Relaxed structures: P63/mcm Nb5N6(0001) on Fd-3m HfMo2(111)

1 cell of Nb5N6(0001) on 1 of HfMo2(111), with [2-1-10] along [10-1]; the film is strained by +2.5% and +2.5% in the plane and −1.6% along its normal. The learned potential PET-MAD placed the film on the substrate, for up to three pairs of terminations. DFT then relaxed up to 6 Å on each side of the interface, with the rest of the substrate held and the rest of the film rigid, and the same atoms of each slab alone.

The interface (6 Hf, 12 Mo, 18 N and 15 Nb atoms), relaxed in r2SCAN+rVV10:
51
Lattice="5.3282 0 0 -2.6641 4.6144 0 0 0 40.96" pbc="T T F"
Mo -0.001 0.01 6.656
Hf 0.005 3.092 7.116
Mo 1.351 0.783 8.582
Mo 3.988 0.783 8.585
Mo 2.669 3.063 8.583
Hf 0.003 3.08 10.226
Mo 2.667 1.539 10.746
Hf 0.001 0.003 11.308
Mo 2.664 0 12.922
Mo -1.332 2.307 12.922
Mo 1.332 2.307 12.922
Hf 0.003 0 14.548
Mo 0.004 3.078 15.072
Hf 2.671 1.538 15.657
Mo 0.014 1.549 17.245
Mo -1.329 3.829 17.246
Mo 1.324 3.858 17.241
Hf 2.659 1.537 19.11
Nb 2.659 4.609 19.584
N 1.761 0.104 20.608
N 4.355 1.478 20.604
N 1.868 3.033 20.608
Nb 0.87 1.596 21.923
Nb -1.723 3.066 21.925
Nb 0.846 4.574 21.921
N 1.74 0.039 23.239
N 4.416 1.492 23.232
N 1.82 3.085 23.238
Nb 2.654 1.534 24.47
Nb 2.653 4.611 24.455
N 3.588 0.052 25.715
N 0.908 1.487 25.715
N 3.487 3.087 25.713
Nb -0.876 1.587 27.028
Nb 1.728 3.072 27.027
Nb -0.861 4.585 27.026
N 3.588 0.055 28.34
N 0.908 1.485 28.34
N 3.489 3.087 28.34
Nb -0.001 0 29.586
Nb 2.66 1.539 29.587
N 1.736 0.04 30.838
N 4.426 1.487 30.837
N 1.825 3.092 30.835
Nb 0.912 1.609 32.133
Nb -1.729 3.021 32.133
Nb 0.815 4.603 32.134
N 1.704 0.014 33.461
N 4.467 1.475 33.467
N 1.82 3.132 33.46
Nb 2.663 4.614 34.314

The strained slab of P63/mcm Nb5N6(0001) alone (18 N and 15 Nb atoms), relaxed in r2SCAN+rVV10:
33
Lattice="5.3282 0 0 -2.6641 4.6144 0 0 0 28" pbc="T T F"
Nb -0.008 0.014 6.683
N 1.694 0.033 7.572
N 4.455 1.481 7.571
N 1.82 3.144 7.572
Nb 0.902 1.636 8.893
Nb -1.724 3.035 8.895
Nb 0.8 4.608 8.892
N 1.724 0.052 10.199
N 4.42 1.501 10.199
N 1.818 3.107 10.2
Nb 5.311 0.011 11.386
Nb 2.65 1.541 11.491
N 3.583 0.062 12.688
N 0.903 1.497 12.688
N 3.482 3.098 12.686
Nb -0.881 1.597 14.001
Nb 1.723 3.082 14
Nb -0.866 4.595 13.999
N 3.583 0.065 15.313
N 0.902 1.495 15.312
N 3.484 3.097 15.313
Nb -0.006 0.01 16.559
Nb 2.655 1.549 16.56
N 1.731 0.05 17.81
N 4.42 1.497 17.809
N 1.82 3.102 17.808
Nb 0.907 1.619 19.106
Nb -1.735 3.031 19.106
Nb 0.81 4.613 19.106
N 1.699 0.024 20.434
N 4.461 1.485 20.439
N 1.815 3.142 20.433
Nb 5.322 0.009 21.287

The interface (6 Hf, 12 Mo, 18 N and 15 Nb atoms), relaxed in r2SCAN+rVV10:
51
Lattice="5.3282 0 0 -2.6641 4.6144 0 0 0 40.32" pbc="T T F"
Hf 2.669 1.548 6.657
Mo 0.009 0.002 7.073
Hf 0.009 3.083 7.589
Mo 1.337 0.77 9.189
Mo 4.001 0.77 9.193
Mo 2.668 3.074 9.191
Hf 0.003 3.079 10.818
Mo 2.664 1.537 11.341
Hf 0 0 11.884
Mo 1.332 2.306 13.522
Mo 3.995 2.305 13.518
Mo -0.004 4.614 13.521
Hf 5.323 0 15.159
Mo -0.004 3.075 15.715
Hf 2.66 1.536 16.214
Mo -0.075 1.511 17.854
Mo 1.394 3.787 17.86
Mo -1.325 3.936 17.881
Nb 2.671 1.541 19.176
N -0.82 1.569 20.005
N 1.727 3.115 20.007
N -0.885 4.549 20.006
Nb 0.833 1.52 21.328
Nb -1.758 3.139 21.327
Nb 0.942 4.574 21.329
N 1.835 0.025 22.633
N 4.397 1.575 22.633
N 1.775 3.021 22.632
Nb 2.662 1.537 23.863
Nb 0.002 3.072 23.899
N 3.496 0.01 25.13
N 0.933 1.589 25.132
N 3.581 3.024 25.132
Nb -0.852 1.507 26.443
Nb 1.797 3.124 26.445
Nb -0.927 4.609 26.444
N 3.498 0.009 27.757
N 0.933 1.592 27.757
N 3.581 3.022 27.756
Nb 2.672 1.537 29.003
Nb 0.005 3.076 29.004
N 1.833 0.014 30.252
N 4.409 1.577 30.255
N 1.77 3.024 30.253
Nb -1.743 3.146 31.55
Nb 0.824 1.526 31.55
Nb 0.943 4.558 31.55
N 1.829 0.055 32.877
N 4.377 1.551 32.878
N 1.811 3.012 32.883
Nb 2.672 1.537 33.731

The interface (6 Hf, 12 Mo, 18 N and 15 Nb atoms), relaxed in r2SCAN+rVV10:
51
Lattice="5.3282 0 0 -2.6641 4.6144 0 0 0 40.32" pbc="T T F"
Mo 1.289 0.737 6.738
Mo 4.044 0.738 6.737
Mo 2.661 3.127 6.746
Hf 0 3.077 8.212
Mo 2.664 1.537 8.793
Hf 5.326 0 9.331
Mo -1.331 2.306 10.931
Mo 1.331 2.306 10.931
Mo -0.002 4.61 10.929
Hf 0 0 12.548
Mo 0 3.076 13.111
Hf 2.663 1.539 13.588
Mo 0.001 1.545 15.303
Mo -1.325 3.847 15.3
Mo 1.333 3.84 15.301
Hf 2.666 1.54 16.592
Mo 0.005 0.006 17.482
Hf 0.01 3.086 18.28
Nb 2.675 1.547 19.203
N -0.829 1.626 20.017
N 1.691 3.093 20.015
N -0.839 4.541 20.018
Nb 0.842 1.516 21.366
Nb -1.773 3.151 21.367
Nb 0.95 4.595 21.371
N 1.835 0.03 22.667
N 4.4 1.586 22.667
N 1.775 3.034 22.663
Nb 2.661 1.551 23.913
Nb 0.005 3.081 23.911
N 3.496 0.019 25.161
N 0.932 1.598 25.163
N -1.748 3.033 25.163
Nb 1.737 0.003 26.475
Nb -0.853 1.516 26.474
Nb 1.797 3.133 26.476
N 3.497 0.018 27.789
N 0.932 1.6 27.788
N -1.748 3.031 27.788
Nb 2.672 1.546 29.034
Nb 0.005 3.085 29.035
N 1.833 0.023 30.283
N 4.408 1.586 30.286
N 1.77 3.033 30.285
Nb 0.823 1.534 31.582
Nb -1.744 3.154 31.581
Nb 0.943 4.567 31.582
N 1.828 0.064 32.908
N 4.376 1.559 32.91
N 1.811 3.02 32.915
Nb 2.671 1.545 33.762
